Relaxed structures from a DFT study of disilazane adsorbed on α-cristobalite SiO2(101) with 4.9 single silanols per nm²

They can include metastable forms and reference structures, such as a clean host or a free molecule. Learned potentials proposed many of the starting structures, and made any amorphous part.

A slab (H23NO64Si34), relaxed in r2SCAN+rVV10 with the first 40 atoms held:
122
Lattice="12.8567 0 0 -2.0524 12.6918 0 0 0 29" pbc="T T F"
H 7.08 2.814 5
H 3.353 5.987 5
H -0.375 9.16 5
H 8.755 12.333 5
H 1.73 0.184 5.474
H 10.859 3.357 5.474
H 7.132 6.53 5.474
H 3.405 9.703 5.474
O 5.86 1.102 6.332
O 2.133 4.275 6.332
O 11.262 7.448 6.332
O 7.535 10.621 6.332
Si 6.589 2.542 6.355
Si 2.862 5.715 6.355
Si -0.866 8.888 6.355
Si 8.264 12.061 6.355
Si 2.254 0.294 6.843
O 9.267 0.518 6.773
Si 11.383 3.467 6.843
O 5.539 3.691 6.773
Si 7.656 6.64 6.843
O 1.812 6.864 6.773
Si 3.929 9.813 6.843
O 10.941 10.037 6.773
O 0 2.816 6.898
O 9.129 5.989 6.898
O 5.402 9.162 6.898
O 1.675 12.335 6.898
Si 5.232 0.017 7.345
O 2.383 1.84 7.29
Si 1.505 3.19 7.345
O 11.512 5.013 7.29
Si 10.634 6.363 7.345
O 7.785 8.186 7.29
Si 6.907 9.536 7.345
O 4.058 11.358 7.29
O 7.806 2.577 7.414
O 4.078 5.75 7.414
O 0.351 8.923 7.414
O 9.48 12.096 7.414
Si 1.645 8.066 7.846
Si 9.106 1.719 7.856
O 10.408 2.674 7.864
Si 5.377 4.893 7.856
O 6.68 5.848 7.864
O 2.954 9.012 7.867
Si 10.783 11.239 7.851
O -0.774 12.196 7.863
O 5.257 0.653 8.825
O 1.537 3.832 8.822
O 10.656 7.006 8.823
O 6.925 10.148 8.839
O 1.379 7.5 9.335
O 8.922 1.153 9.36
O 5.188 4.338 9.363
O 10.618 10.661 9.35
O 0.104 2.134 10.219
O 9.228 5.311 10.226
O 1.818 11.624 10.243
Si 4.611 0.375 10.271
Si 0.873 3.558 10.261
Si 10.001 6.735 10.267
O 5.486 8.496 10.297
Si 6.286 9.907 10.299
O 3.567 1.557 10.622
O -0.159 4.748 10.607
O 8.973 7.924 10.629
O 5.279 11.121 10.643
Si 1.916 7.644 10.85
Si 9.41 1.348 10.895
Si 5.663 4.515 10.904
O 3.386 6.992 10.943
Si -1.748 10.861 10.882
O 10.887 0.741 11.121
O 7.144 3.919 11.122
O -0.273 10.251 11.126
O 9.517 2.911 11.292
O 5.759 6.071 11.34
O 2.088 9.194 11.294
O -1.642 12.423 11.273
O 5.775 0.412 11.39
Si 12.434 1.109 11.367
O 2.036 3.574 11.385
Si 8.689 4.293 11.375
O 11.17 6.752 11.384
Si 4.886 7.424 11.358
O 7.462 9.917 11.411
Si 1.278 10.596 11.383
Si 3.348 2.702 11.751
O 4.627 3.686 11.831
Si -0.382 5.873 11.752
O 0.901 6.857 11.833
Si 8.796 9.066 11.766
O 10.06 10.07 11.817
Si 5.044 12.255 11.784
O 8.376 0.553 11.85
O -0.203 1.812 12.824
O 8.888 5.01 12.826
O 1.508 11.278 12.845
O 4.962 8.043 12.864
H 4.377 8.785 13.05
H 0.7 1.768 13.169
O 2.983 2.005 13.177
H 9.787 4.995 13.181
O -0.735 5.154 13.169
O 8.593 8.394 13.23
H 2.42 11.288 13.17
O 4.679 11.572 13.203
H -0.401 4.261 13.308
H 8.568 7.432 13.279
H 3.389 1.154 13.374
H 5.373 11.084 13.727
H 8.457 11.516 13.798
H 6.716 9.369 14.06
N 6.455 10.099 14.723
Si 7.817 11.139 15.079
H 4.001 9.35 15.36
H 7.276 12.341 15.755
Si 5.358 9.509 15.944
H 8.821 10.499 15.965
H 5.786 8.207 16.508
H 5.311 10.531 17.015

A slab (H23NO64Si34), relaxed in r2SCAN+rVV10 with the first 40 atoms held:
122
Lattice="12.8567 0 0 -2.0524 12.6918 0 0 0 29" pbc="T T F"
H 7.08 2.814 5
H 3.353 5.987 5
H -0.375 9.16 5
H 8.755 12.333 5
H 1.73 0.184 5.474
H 10.859 3.357 5.474
H 7.132 6.53 5.474
H 3.405 9.703 5.474
O 5.86 1.102 6.332
O 2.133 4.275 6.332
O 11.262 7.448 6.332
O 7.535 10.621 6.332
Si 6.589 2.542 6.355
Si 2.862 5.715 6.355
Si -0.866 8.888 6.355
Si 8.264 12.061 6.355
Si 2.254 0.294 6.843
O 9.267 0.518 6.773
Si 11.383 3.467 6.843
O 5.539 3.691 6.773
Si 7.656 6.64 6.843
O 1.812 6.864 6.773
Si 3.929 9.813 6.843
O 10.941 10.037 6.773
O 0 2.816 6.898
O 9.129 5.989 6.898
O 5.402 9.162 6.898
O 1.675 12.335 6.898
Si 5.232 0.017 7.345
O 2.383 1.84 7.29
Si 1.505 3.19 7.345
O 11.512 5.013 7.29
Si 10.634 6.363 7.345
O 7.785 8.186 7.29
Si 6.907 9.536 7.345
O 4.058 11.358 7.29
O 7.806 2.577 7.414
O 4.078 5.75 7.414
O 0.351 8.923 7.414
O 9.48 12.096 7.414
Si 1.646 8.064 7.849
Si 9.106 1.72 7.855
O 10.408 2.675 7.862
Si 5.377 4.891 7.851
O 6.677 5.849 7.865
O 2.955 9.013 7.866
Si 10.784 11.239 7.852
O -0.774 12.197 7.862
O 5.257 0.673 8.813
O 1.541 3.839 8.819
O 10.657 7.012 8.82
O 6.897 10.135 8.848
O 5.186 4.302 9.344
O 1.405 7.485 9.336
O 8.928 1.157 9.36
O 10.623 10.671 9.356
O 0.088 2.166 10.217
O 9.188 5.361 10.225
O 1.829 11.654 10.241
Si 4.608 0.409 10.26
Si 0.869 3.583 10.256
Si 9.991 6.767 10.264
Si 6.283 9.958 10.331
O 5.464 8.56 10.408
O 3.55 1.586 10.595
O -0.156 4.782 10.591
O 8.985 7.978 10.618
O 5.301 11.193 10.665
Si 9.416 1.385 10.891
Si 5.663 4.497 10.878
Si 1.92 7.66 10.858
Si -1.736 10.891 10.885
O 3.383 6.994 11.005
O 10.885 0.764 11.133
O 7.143 3.904 11.115
O -0.262 10.291 11.135
O 9.545 2.956 11.25
O 5.763 6.061 11.269
O 2.085 9.215 11.257
O -1.638 12.457 11.262
O 5.775 0.489 11.37
Si 12.432 1.137 11.367
O 2.027 3.596 11.387
Si 8.681 4.314 11.361
O 11.154 6.764 11.388
Si 4.894 7.416 11.39
O 7.482 9.973 11.416
Si 1.296 10.621 11.381
Si 3.338 2.715 11.739
Si -0.389 5.894 11.746
O 4.62 3.7 11.826
O 0.886 6.888 11.837
Si 8.808 9.109 11.766
O 10.076 10.106 11.831
Si 5.037 12.335 11.794
O 8.369 0.634 11.863
O -0.198 1.842 12.823
O 8.872 5.014 12.823
O 1.55 11.293 12.841
O 5.01 8.006 12.907
H 0.705 1.789 13.168
O 2.983 2.006 13.162
H 9.77 4.994 13.18
O -0.731 5.157 13.157
O 8.59 8.422 13.221
H 2.465 11.277 13.162
O 4.646 11.702 13.223
H 3.388 1.151 13.347
H -0.417 4.253 13.27
H 8.611 7.46 13.269
H 4.802 7.393 13.617
H 5.297 11.148 13.727
H 6.579 9.432 13.94
H 8.433 11.507 13.913
N 6.368 10.092 14.686
Si 7.766 11.032 15.147
H 3.827 9.735 15.4
Si 5.219 9.438 15.815
H 5.36 7.961 15.915
H 7.269 12.185 15.935
H 8.736 10.274 15.975
H 5.475 10.046 17.142

A slab (H23NO64Si34), relaxed in r2SCAN+rVV10 with the first 40 atoms held:
122
Lattice="12.8567 0 0 -2.0524 12.6918 0 0 0 29" pbc="T T F"
H 7.08 2.814 5
H 3.353 5.987 5
H -0.375 9.16 5
H 8.755 12.333 5
H 1.73 0.184 5.474
H 10.859 3.357 5.474
H 7.132 6.53 5.474
H 3.405 9.703 5.474
O 5.86 1.102 6.332
O 2.133 4.275 6.332
O 11.262 7.448 6.332
O 7.535 10.621 6.332
Si 6.589 2.542 6.355
Si 2.862 5.715 6.355
Si -0.866 8.888 6.355
Si 8.264 12.061 6.355
Si 2.254 0.294 6.843
O 9.267 0.518 6.773
Si 11.383 3.467 6.843
O 5.539 3.691 6.773
Si 7.656 6.64 6.843
O 1.812 6.864 6.773
Si 3.929 9.813 6.843
O 10.941 10.037 6.773
O 0 2.816 6.898
O 9.129 5.989 6.898
O 5.402 9.162 6.898
O 1.675 12.335 6.898
Si 5.232 0.017 7.345
O 2.383 1.84 7.29
Si 1.505 3.19 7.345
O 11.512 5.013 7.29
Si 10.634 6.363 7.345
O 7.785 8.186 7.29
Si 6.907 9.536 7.345
O 4.058 11.358 7.29
O 7.806 2.577 7.414
O 4.078 5.75 7.414
O 0.351 8.923 7.414
O 9.48 12.096 7.414
Si 9.11 1.722 7.844
O 10.408 2.679 7.863
Si 5.377 4.891 7.854
O 6.679 5.848 7.863
Si 1.65 8.066 7.853
O 2.954 9.019 7.864
Si 10.776 11.237 7.85
O -0.774 12.188 7.865
O 5.262 0.622 8.843
O 1.536 3.836 8.822
O 10.664 7.016 8.818
O 6.908 10.158 8.835
O 8.947 1.146 9.342
O 10.532 10.665 9.34
O 5.194 4.312 9.352
O 1.451 7.498 9.352
O 0.132 2.131 10.229
O 9.165 5.37 10.2
Si 9.977 6.769 10.25
Si 4.597 0.377 10.292
Si 0.88 3.567 10.265
O 5.461 8.54 10.323
Si 6.261 9.947 10.296
O 1.736 11.669 10.277
O 3.598 1.606 10.613
O -0.168 4.747 10.607
O 8.971 7.982 10.591
O 5.275 11.182 10.634
Si 9.447 1.402 10.859
Si 5.671 4.522 10.888
Si 1.919 7.682 10.893
Si 11.06 10.839 10.86
O -0.335 10.183 10.997
O 10.902 0.769 11.134
O 7.147 3.915 11.132
O 3.39 7.061 11.118
O 9.565 2.972 11.207
Si 8.69 4.322 11.347
O 5.779 6.09 11.256
O 2.035 9.237 11.315
O -1.647 12.398 11.259
O 5.747 0.386 11.437
Si 12.461 1.101 11.372
O 2.042 3.599 11.39
O 11.13 6.746 11.384
Si 4.925 7.453 11.407
O 7.44 9.972 11.406
Si 1.178 10.609 11.378
Si -0.406 5.882 11.739
O 8.376 0.666 11.816
Si 3.36 2.731 11.755
O 4.63 3.73 11.841
O 0.863 6.877 11.818
Si 8.748 9.087 11.754
O 10.028 10.072 11.845
Si 5.083 12.324 11.767
O -0.16 1.784 12.833
O 8.924 5.004 12.809
O 1.293 11.297 12.835
O 5.068 8.063 12.909
H 9.831 4.964 13.143
H 0.748 1.746 13.167
O 3.003 2.012 13.172
O -0.76 5.172 13.162
H 5.969 8.171 13.239
O 8.401 8.356 13.165
H -0.374 4.306 13.334
H 8.735 7.462 13.299
O 4.961 11.662 13.251
H 3.41 1.157 13.356
H 1.789 10.793 13.525
H 5.76 11.696 13.784
H 3.688 9.936 13.929
H 2.2 7.551 14.036
N 2.98 9.984 14.661
H 2.8 12.6 15.142
Si 2.482 8.404 15.208
Si 3.25 11.321 15.743
H 1.252 8.587 16.014
H 3.506 7.742 16.057
H 4.675 11.459 16.139
H 2.444 11.046 16.958

A slab (H23NO64Si34), relaxed in r2SCAN+rVV10 with the first 40 atoms held:
122
Lattice="12.8567 0 0 -2.0524 12.6918 0 0 0 29" pbc="T T F"
H 7.08 2.814 5
H 3.353 5.987 5
H -0.375 9.16 5
H 8.755 12.333 5
H 1.73 0.184 5.474
H 10.859 3.357 5.474
H 7.132 6.53 5.474
H 3.405 9.703 5.474
O 5.86 1.102 6.332
O 2.133 4.275 6.332
O 11.262 7.448 6.332
O 7.535 10.621 6.332
Si 6.589 2.542 6.355
Si 2.862 5.715 6.355
Si -0.866 8.888 6.355
Si 8.264 12.061 6.355
Si 2.254 0.294 6.843
O 9.267 0.518 6.773
Si 11.383 3.467 6.843
O 5.539 3.691 6.773
Si 7.656 6.64 6.843
O 1.812 6.864 6.773
Si 3.929 9.813 6.843
O 10.941 10.037 6.773
O 0 2.816 6.898
O 9.129 5.989 6.898
O 5.402 9.162 6.898
O 1.675 12.335 6.898
Si 5.232 0.017 7.345
O 2.383 1.84 7.29
Si 1.505 3.19 7.345
O 11.512 5.013 7.29
Si 10.634 6.363 7.345
O 7.785 8.186 7.29
Si 6.907 9.536 7.345
O 4.058 11.358 7.29
O 7.806 2.577 7.414
O 4.078 5.75 7.414
O 0.351 8.923 7.414
O 9.48 12.096 7.414
Si 9.109 1.722 7.846
Si 10.775 11.237 7.85
O 10.408 2.679 7.863
Si 5.377 4.891 7.854
O 6.679 5.847 7.863
Si 1.65 8.067 7.854
O 2.955 9.018 7.864
O -0.775 12.188 7.865
O 5.269 0.626 8.84
O 1.535 3.832 8.823
O 10.663 7.01 8.821
O 6.912 10.161 8.834
O 8.942 1.146 9.344
O 10.529 10.665 9.339
O 5.19 4.309 9.351
O 1.448 7.512 9.358
O 0.124 2.125 10.227
O 9.178 5.352 10.207
O 1.746 11.648 10.24
Si 4.599 0.363 10.283
Si 0.88 3.557 10.267
Si 9.983 6.756 10.255
O 5.477 8.518 10.299
Si 6.264 9.934 10.291
O 3.59 1.582 10.607
O -0.164 4.74 10.614
O 8.972 7.964 10.6
O 5.266 11.156 10.634
Si 9.436 1.385 10.866
Si 5.665 4.51 10.889
Si 1.918 7.686 10.898
Si 11.056 10.837 10.859
O -0.336 10.185 10.992
O 10.896 0.758 11.134
O 7.144 3.908 11.128
O 3.392 7.072 11.114
O 9.552 2.953 11.228
O 5.769 6.075 11.267
O 2.023 9.236 11.349
O -1.652 12.395 11.263
O 5.742 0.365 11.433
Si 12.453 1.097 11.371
O 2.043 3.58 11.391
Si 8.686 4.31 11.353
O 11.138 6.74 11.387
Si 4.931 7.45 11.397
O 7.44 9.959 11.403
Si 1.175 10.618 11.363
Si -0.399 5.876 11.746
O 8.369 0.633 11.816
Si 3.358 2.705 11.752
O 4.627 3.706 11.836
O 0.872 6.869 11.824
Si 8.749 9.078 11.755
O 10.028 10.064 11.842
Si 5.072 12.296 11.771
O -0.169 1.784 12.831
O 8.913 4.999 12.814
O 1.296 11.358 12.797
O 5.08 8.082 12.888
H 0.739 1.745 13.165
O 3.007 1.976 13.165
H 9.818 4.957 13.155
O -0.747 5.167 13.172
H 5.981 8.195 13.217
O 8.402 8.355 13.171
H 3.367 1.092 13.306
H -0.377 4.292 13.331
H 8.729 7.459 13.307
O 4.93 11.628 13.251
H 1.79 10.857 13.492
H 5.731 11.618 13.78
H 3.567 9.732 13.919
H 2.525 7.297 14.243
H 0.51 8.621 14.423
N 2.841 9.877 14.617
Si 1.895 8.444 14.931
H 2.867 12.477 15.228
Si 3.211 11.135 15.757
H 4.645 11.133 16.142
H 1.823 8.197 16.392
H 2.38 10.876 16.957
